Relaxed structures: P4/mmm MnAl(001) on Fd-3m CoAl2O4(110)

6 cells of MnAl(001) on 1 of CoAl2O4(110), with [100] along [1-10]; the film is strained by +2.2% and −3.6% in the plane and +0.8% along its normal. The learned potential PET-MAD placed the film on the substrate, for up to three pairs of terminations. DFT then relaxed up to 6 Å on each side of the interface, with the rest of the substrate held and the rest of the film rigid, and the same atoms of each slab alone.

The interface (52 Al, 14 Co, 24 Mn and 56 O atoms), relaxed in r2SCAN+rVV10:
146
Lattice="5.7049 0 0 0 8.0679 0 0 0 48" pbc="T T F"
O 2.859 3.457 7.09
Al 2.854 5.051 7.616
O 2.854 6.868 7.57
Co 2.853 2.072 8.393
O 1.371 0.87 8.841
O 4.334 0.868 8.842
O 1.527 5.236 8.845
O 4.176 5.238 8.848
Al 1.568 7.185 8.912
Al 4.139 7.184 8.915
Co 5.703 4.154 8.977
O 0.001 7.143 9.902
Al 0 1.057 10.041
O 2.852 6.906 10.192
O 0 2.91 10.347
O 2.853 3.168 10.346
Al 2.852 5.024 10.309
O 1.244 1.122 11.627
O 4.46 1.121 11.626
Al 1.44 2.994 11.619
Al 4.265 2.995 11.619
Co 0 6.098 11.614
Co 2.852 0.091 11.694
O 1.56 4.929 11.653
O 4.144 4.93 11.654
O 0 2.91 12.888
O 2.852 3.141 12.888
Al 0 1.008 13.052
Al 2.852 5.042 13.052
O 2.852 6.944 13.215
O 0 7.175 13.215
O 1.263 0.893 14.478
O 4.442 0.893 14.478
Co 2.852 2.017 14.478
Co 0 4.034 14.478
O 1.59 5.158 14.478
O 4.115 5.158 14.478
Al 1.426 7.059 14.478
Al 4.279 7.059 14.478
O 2.852 6.944 15.74
O 0 7.175 15.74
Al 0 1.008 15.904
Al 2.852 5.042 15.904
O 0 2.91 16.067
O 2.852 3.141 16.067
Co 2.852 0 17.33
O 1.263 1.124 17.33
O 4.442 1.124 17.33
Al 1.426 3.025 17.33
Al 4.279 3.025 17.33
O 1.59 4.927 17.33
O 4.115 4.927 17.33
Co 0 6.051 17.33
O 0 2.91 18.593
O 2.852 3.141 18.593
Al 0 1.008 18.756
Al 2.852 5.042 18.756
O 2.852 6.944 18.92
O 0 7.175 18.92
O 1.263 0.893 20.183
O 4.442 0.893 20.183
Co 2.852 2.017 20.183
Co 0 4.034 20.183
O 1.59 5.158 20.183
O 4.115 5.158 20.183
Al 1.426 7.059 20.183
Al 4.279 7.059 20.183
O 2.852 6.944 21.445
O 0 7.175 21.445
Al 0 1.008 21.609
Al 2.852 5.042 21.609
O 0 2.91 21.772
O 2.852 3.141 21.772
Co 2.852 0.097 22.951
O 1.573 4.934 22.982
O 4.132 4.934 22.982
Co 0 6.075 23.049
O 1.24 1.146 23.086
O 4.464 1.146 23.086
Al 1.408 3.03 23.053
Al 4.297 3.029 23.053
O 2.853 3.163 24.267
Al 2.852 5.048 24.333
O 0 2.949 24.407
O 2.852 6.958 24.485
Al 0 1.091 24.633
O 0 7.2 24.681
O 1.559 5.199 25.707
O 4.146 5.199 25.707
Al 1.494 7.079 25.736
Al 4.21 7.08 25.737
Co 2.852 1.971 25.791
O 1.324 0.806 25.97
O 4.381 0.807 25.971
Co 0 4.037 26.247
Al 2.853 4.983 26.985
O 2.852 6.901 27.057
O 2.853 3.229 27.255
Mn 1.341 0.78 28.272
Mn 4.37 0.79 28.268
Mn 1.368 3.492 28.621
Mn 4.337 3.497 28.623
Mn 1.36 6.191 28.751
Mn 4.343 6.195 28.751
Al 0 2.122 30.411
Al 2.853 2.12 30.397
Al 2.852 4.837 30.438
Al 2.852 7.557 30.436
Al 5.704 4.821 30.475
Al 0 7.564 30.462
Mn 1.429 3.484 32.231
Mn 4.276 3.484 32.231
Mn 1.429 6.182 32.238
Mn 4.276 6.182 32.237
Mn 1.43 0.813 32.255
Mn 4.275 0.813 32.255
Al 0 2.149 34.029
Al 2.852 2.149 34.029
Al 0 4.838 34.029
Al 2.852 4.838 34.029
Al 0 7.528 34.029
Al 2.852 7.528 34.029
Mn 1.426 0.804 35.802
Mn 4.278 0.804 35.802
Mn 1.426 3.494 35.802
Mn 4.278 3.494 35.802
Mn 1.426 6.183 35.802
Mn 4.278 6.183 35.802
Al 0 2.149 37.576
Al 2.852 2.149 37.576
Al 0 4.838 37.576
Al 2.852 4.838 37.576
Al 0 7.528 37.576
Al 2.852 7.528 37.576
Mn 1.426 0.804 39.35
Mn 4.278 0.804 39.35
Mn 1.426 3.494 39.35
Mn 4.278 3.494 39.35
Mn 1.426 6.183 39.35
Mn 4.278 6.183 39.35
Al 0 2.149 41.123
Al 2.852 2.149 41.123
Al 0 4.838 41.123
Al 2.852 4.838 41.123
Al 0 7.528 41.123
Al 2.852 7.528 41.123

The strained slab of P4/mmm MnAl(001) alone (24 Al and 24 Mn atoms), relaxed in r2SCAN+rVV10:
48
Lattice="5.7049 0 0 0 8.0679 0 0 0 25.6" pbc="T T F"
Mn 1.426 0.897 6.592
Mn 4.278 0.897 6.592
Mn 1.426 3.587 6.592
Mn 4.278 3.587 6.592
Mn 1.426 6.276 6.592
Mn 4.278 6.276 6.592
Al 0 2.242 8.366
Al 2.852 2.242 8.366
Al 0 4.931 8.366
Al 2.852 4.931 8.366
Al 0 7.621 8.366
Al 2.852 7.621 8.366
Mn 1.426 0.897 10.139
Mn 4.278 0.897 10.139
Mn 1.426 3.587 10.139
Mn 4.278 3.587 10.139
Mn 1.426 6.276 10.139
Mn 4.278 6.276 10.139
Al 0 2.242 11.913
Al 2.852 2.242 11.913
Al 0 4.931 11.913
Al 2.852 4.931 11.913
Al 0 7.621 11.913
Al 2.852 7.621 11.913
Mn 1.426 0.897 13.687
Mn 4.278 0.897 13.687
Mn 1.426 3.587 13.687
Mn 4.278 3.587 13.687
Mn 1.426 6.276 13.687
Mn 4.278 6.276 13.687
Al 0 2.242 15.46
Al 2.852 2.242 15.46
Al 0 4.931 15.46
Al 2.852 4.931 15.46
Al 0 7.621 15.46
Al 2.852 7.621 15.46
Mn 1.426 0.897 17.234
Mn 4.278 0.897 17.234
Mn 1.426 3.587 17.234
Mn 4.278 3.587 17.234
Mn 1.426 6.276 17.234
Mn 4.278 6.276 17.234
Al 0 2.242 19.008
Al 2.852 2.242 19.008
Al 0 4.931 19.008
Al 2.852 4.931 19.008
Al 0 7.621 19.008
Al 2.852 7.621 19.008

The interface (52 Al, 14 Co, 24 Mn and 56 O atoms), relaxed in r2SCAN+rVV10:
146
Lattice="5.7049 0 0 0 8.0679 0 0 0 48" pbc="T T F"
O 2.859 3.457 6.83
O 2.854 6.868 7.31
Al 2.854 5.051 7.356
Co 2.853 2.072 8.133
O 1.371 0.87 8.581
O 4.334 0.868 8.582
O 1.527 5.236 8.585
O 4.176 5.238 8.588
Co 5.703 4.154 8.717
Al 1.568 7.185 8.652
Al 4.139 7.184 8.655
O 0.001 7.143 9.642
Al 0 1.057 9.781
O 2.852 6.906 9.932
Al 2.852 5.024 10.05
O 0 2.91 10.087
O 2.853 3.168 10.086
Co 2.852 0.091 11.434
O 1.244 1.122 11.367
O 4.46 1.121 11.366
Al 1.44 2.994 11.359
Al 4.265 2.995 11.359
O 1.56 4.929 11.393
O 4.144 4.93 11.394
Co 0 6.098 11.355
O 0 2.91 12.628
O 2.852 3.141 12.628
Al 0 1.008 12.792
Al 2.852 5.042 12.792
O 2.852 6.944 12.955
O 0 7.175 12.955
O 1.263 0.893 14.218
O 4.442 0.893 14.218
Co 2.852 2.017 14.218
Co 0 4.034 14.218
O 1.59 5.158 14.218
O 4.115 5.158 14.218
Al 1.426 7.059 14.218
Al 4.279 7.059 14.218
O 2.852 6.944 15.48
O 0 7.175 15.48
Al 0 1.008 15.644
Al 2.852 5.042 15.644
O 0 2.91 15.807
O 2.852 3.141 15.807
Co 2.852 0 17.07
O 1.263 1.124 17.07
O 4.442 1.124 17.07
Al 1.426 3.025 17.07
Al 4.279 3.025 17.07
O 1.59 4.927 17.07
O 4.115 4.927 17.07
Co 0 6.051 17.07
O 0 2.91 18.333
O 2.852 3.141 18.333
Al 0 1.008 18.496
Al 2.852 5.042 18.496
O 2.852 6.944 18.66
O 0 7.175 18.66
O 1.263 0.893 19.923
O 4.442 0.893 19.923
Co 2.852 2.017 19.923
Co 0 4.034 19.923
O 1.59 5.158 19.923
O 4.115 5.158 19.923
Al 1.426 7.059 19.923
Al 4.279 7.059 19.923
O 2.852 6.944 21.185
O 0 7.175 21.185
Al 0 1.008 21.349
Al 2.852 5.042 21.349
O 0 2.91 21.512
O 2.852 3.141 21.512
Co 2.852 0.074 22.729
O 1.575 4.929 22.726
O 4.129 4.929 22.727
O 1.244 1.135 22.793
O 4.461 1.135 22.793
Al 1.417 3.014 22.797
Al 4.288 3.014 22.796
Co 0 6.07 22.785
O 2.852 3.159 24.047
O 0 2.945 24.119
Al 2.852 5.047 24.063
Al 0 1.078 24.34
O 2.852 6.932 24.282
O 5.704 7.162 24.432
O 1.544 5.197 25.468
O 4.16 5.197 25.468
Al 1.479 7.117 25.507
Al 4.225 7.117 25.507
O 1.353 0.825 25.587
O 4.351 0.825 25.587
Co 2.852 1.999 25.704
Co -0.001 4.004 25.868
Al 2.852 4.984 26.644
O 2.851 6.823 26.902
O 2.85 3.34 27.159
Al 5.701 3.759 28.493
Al 5.701 1.093 28.637
Al 5.702 6.484 28.554
Al 2.849 6.592 28.772
Al 2.849 3.697 28.915
Al 2.849 1.118 29.062
Mn 1.366 5.145 30.361
Mn 4.332 5.145 30.36
Mn 1.346 7.802 30.431
Mn 4.352 7.802 30.431
Mn 1.329 2.462 30.458
Mn 4.369 2.462 30.458
Al 2.849 1.1 32.146
Al 2.849 3.802 32.144
Al 2.849 6.473 32.148
Al 5.701 1.098 32.221
Al 5.701 3.807 32.212
Al 5.701 6.47 32.207
Mn 1.423 2.447 33.96
Mn 4.275 2.447 33.96
Mn 1.423 5.136 33.96
Mn 4.275 5.136 33.96
Mn 1.423 7.826 33.96
Mn 4.275 7.826 33.96
Al 2.849 1.103 35.733
Al 5.701 1.103 35.733
Al 2.849 3.792 35.733
Al 5.701 3.792 35.733
Al 2.849 6.481 35.733
Al 5.701 6.481 35.733
Mn 1.423 2.447 37.507
Mn 4.275 2.447 37.507
Mn 1.423 5.136 37.507
Mn 4.275 5.136 37.507
Mn 1.423 7.826 37.507
Mn 4.275 7.826 37.507
Al 2.849 1.103 39.281
Al 5.701 1.103 39.281
Al 2.849 3.792 39.281
Al 5.701 3.792 39.281
Al 2.849 6.481 39.281
Al 5.701 6.481 39.281
Mn 1.423 2.447 41.054
Mn 4.275 2.447 41.054
Mn 1.423 5.136 41.054
Mn 4.275 5.136 41.054
Mn 1.423 7.826 41.054
Mn 4.275 7.826 41.054

The strained slab of P4/mmm MnAl(001) alone (24 Al and 24 Mn atoms), relaxed in r2SCAN+rVV10:
48
Lattice="5.7049 0 0 0 8.0679 0 0 0 25.6" pbc="T T F"
Al 2.838 1.042 6.622
Al 5.691 1.042 6.622
Al 2.838 3.731 6.622
Al 5.691 3.731 6.622
Al 2.838 6.42 6.622
Al 5.691 6.42 6.622
Mn 1.412 2.386 8.343
Mn 4.264 2.386 8.343
Mn 1.412 5.075 8.343
Mn 4.264 5.075 8.343
Mn 1.412 7.765 8.343
Mn 4.264 7.765 8.343
Al 2.838 1.042 10.138
Al 5.69 1.042 10.138
Al 2.838 3.731 10.138
Al 5.69 3.731 10.138
Al 2.838 6.42 10.138
Al 5.69 6.42 10.138
Mn 1.412 2.386 11.913
Mn 4.264 2.386 11.913
Mn 1.412 5.075 11.913
Mn 4.264 5.075 11.913
Mn 1.412 7.765 11.913
Mn 4.264 7.765 11.913
Al 2.838 1.042 13.687
Al 5.69 1.042 13.687
Al 2.838 3.731 13.687
Al 5.69 3.731 13.687
Al 2.838 6.42 13.687
Al 5.69 6.42 13.687
Mn 1.412 2.386 15.46
Mn 4.264 2.386 15.46
Mn 1.412 5.075 15.46
Mn 4.264 5.075 15.46
Mn 1.412 7.765 15.46
Mn 4.264 7.765 15.46
Al 2.838 1.042 17.234
Al 5.69 1.042 17.234
Al 2.838 3.731 17.234
Al 5.69 3.731 17.234
Al 2.838 6.42 17.234
Al 5.69 6.42 17.234
Mn 1.412 2.386 19.008
Mn 4.264 2.386 19.008
Mn 1.412 5.075 19.008
Mn 4.264 5.075 19.008
Mn 1.412 7.765 19.008
Mn 4.264 7.765 19.008
